Relaxed structures: Ni(001) on HfGeO4(001) (scheelite structure)

The metal film is strained to fit the substrate, and the learned potential PET-MAD placed it. DFT then relaxed the substrate's upper half and the film's two nearest planes, with the rest of the film rigid.

The substrate's slab alone (16 Ge, 16 Hf and 64 O atoms), relaxed in r2SCAN+rVV10:
96
Lattice="9.6913 0 0 0 9.6913 0 0 0 27.9208" pbc="T T F"
O 1.046 1.183 5.5
O 5.892 1.183 5.5
O 3.799 3.662 5.5
O 8.645 3.662 5.5
O 1.046 6.029 5.5
O 5.892 6.029 5.5
O 3.799 8.507 5.5
O 8.645 8.507 5.5
Ge 0 2.422 6.219
Ge 4.846 2.422 6.219
Ge 0 7.268 6.219
Ge 4.846 7.268 6.219
Hf 2.423 0 6.467
Hf 7.269 0 6.467
Hf 2.423 4.845 6.467
Hf 7.269 4.845 6.467
O 3.605 1.541 7.173
O 8.451 1.541 7.173
O 1.24 3.304 7.172
O 6.086 3.304 7.172
O 3.605 6.387 7.173
O 8.451 6.387 7.173
O 1.24 8.149 7.172
O 6.086 8.149 7.172
O 1.325 0.839 8.188
O 6.171 0.839 8.188
O 3.52 4.006 8.188
O 8.366 4.006 8.188
O 1.325 5.685 8.188
O 6.171 5.685 8.188
O 3.52 8.852 8.188
O 8.366 8.852 8.188
Ge 0 0 9.004
Ge 4.846 0 9.004
Hf 2.423 2.423 9.004
Hf 7.268 2.423 9.004
Ge 0 4.846 9.004
Ge 4.846 4.846 9.004
Hf 2.423 7.268 9.004
Hf 7.268 7.268 9.004
O 4.01 1.3 9.866
O 8.855 1.3 9.866
O 0.836 3.546 9.866
O 5.682 3.546 9.866
O 4.01 6.145 9.866
O 8.855 6.145 9.866
O 0.836 8.392 9.866
O 5.682 8.392 9.866
O 1.587 1.314 10.798
O 6.432 1.314 10.798
O 3.259 3.531 10.798
O 8.104 3.531 10.798
O 1.587 6.16 10.798
O 6.432 6.16 10.798
O 3.259 8.377 10.798
O 8.104 8.377 10.798
Ge 2.422 -0.001 11.643
Ge 7.268 -0.001 11.643
Hf -0.001 2.422 11.646
Hf 4.845 2.422 11.646
Ge 2.422 4.845 11.643
Ge 7.268 4.845 11.643
Hf -0.001 7.268 11.646
Hf 4.845 7.268 11.646
O 3.75 0.838 12.457
O 8.596 0.838 12.457
O 1.095 4.007 12.457
O 5.94 4.007 12.457
O 3.75 5.684 12.457
O 8.596 5.684 12.457
O 1.095 8.853 12.457
O 5.94 8.853 12.457
O 1.182 1.541 13.481
O 6.027 1.541 13.481
O 3.663 3.304 13.481
O 8.508 3.304 13.481
O 1.182 6.387 13.481
O 6.027 6.387 13.481
O 3.663 8.149 13.481
O 8.508 8.149 13.481
Hf -0.001 -0.001 14.184
Hf 4.845 -0.001 14.184
Hf -0.001 4.845 14.184
Hf 4.845 4.845 14.184
Ge 2.422 2.422 14.432
Ge 7.268 2.422 14.432
Ge 2.422 7.268 14.432
Ge 7.268 7.268 14.432
O 3.468 1.182 15.15
O 8.314 1.182 15.15
O 1.376 3.663 15.15
O 6.222 3.663 15.15
O 3.468 6.028 15.15
O 8.314 6.028 15.15
O 1.376 8.508 15.15
O 6.222 8.508 15.15

The strained film alone (68 Ni atoms), relaxed in r2SCAN+rVV10:
68
Lattice="9.6913 0 0 0 9.6913 0 0 0 27.9208" pbc="T T F"
Ni 2.325 0.041 17.304
Ni 4.605 0.611 17.304
Ni 6.886 1.181 17.304
Ni 9.166 1.751 17.304
Ni 1.755 2.321 17.304
Ni 4.035 2.891 17.304
Ni 6.316 3.461 17.304
Ni 8.596 4.031 17.304
Ni 1.185 4.601 17.304
Ni 3.465 5.171 17.304
Ni 5.745 5.741 17.304
Ni 8.026 6.311 17.304
Ni 0.615 6.882 17.304
Ni 2.895 7.452 17.304
Ni 5.175 8.022 17.304
Ni 7.456 8.592 17.304
Ni 0.045 9.162 17.304
Ni 8.309 0.326 19.066
Ni 0.899 0.896 19.066
Ni 3.179 1.466 19.066
Ni 5.459 2.036 19.066
Ni 7.739 2.606 19.066
Ni 0.328 3.176 19.066
Ni 2.609 3.746 19.066
Ni 4.889 4.316 19.066
Ni 7.169 4.886 19.066
Ni 9.45 5.457 19.066
Ni 2.039 6.027 19.066
Ni 4.319 6.597 19.066
Ni 6.599 7.167 19.066
Ni 8.88 7.737 19.066
Ni 1.469 8.307 19.066
Ni 3.749 8.877 19.066
Ni 6.029 9.447 19.066
Ni 2.323 0.04 20.885
Ni 4.604 0.611 20.885
Ni 6.884 1.181 20.885
Ni 9.164 1.751 20.885
Ni 1.753 2.321 20.885
Ni 4.034 2.891 20.885
Ni 6.314 3.461 20.885
Ni 8.594 4.031 20.885
Ni 1.183 4.601 20.885
Ni 3.464 5.171 20.885
Ni 5.744 5.741 20.885
Ni 8.024 6.311 20.885
Ni 0.613 6.881 20.885
Ni 2.894 7.452 20.885
Ni 5.174 8.022 20.885
Ni 7.454 8.592 20.885
Ni 0.043 9.162 20.885
Ni 8.309 0.326 22.618
Ni 0.898 0.896 22.618
Ni 3.179 1.466 22.618
Ni 5.459 2.036 22.618
Ni 7.739 2.606 22.618
Ni 0.328 3.176 22.618
Ni 2.609 3.746 22.618
Ni 4.889 4.316 22.618
Ni 7.169 4.886 22.618
Ni 9.45 5.456 22.618
Ni 2.038 6.026 22.618
Ni 4.319 6.596 22.618
Ni 6.599 7.166 22.618
Ni 8.88 7.737 22.618
Ni 1.468 8.307 22.618
Ni 3.749 8.877 22.618
Ni 6.029 9.447 22.618
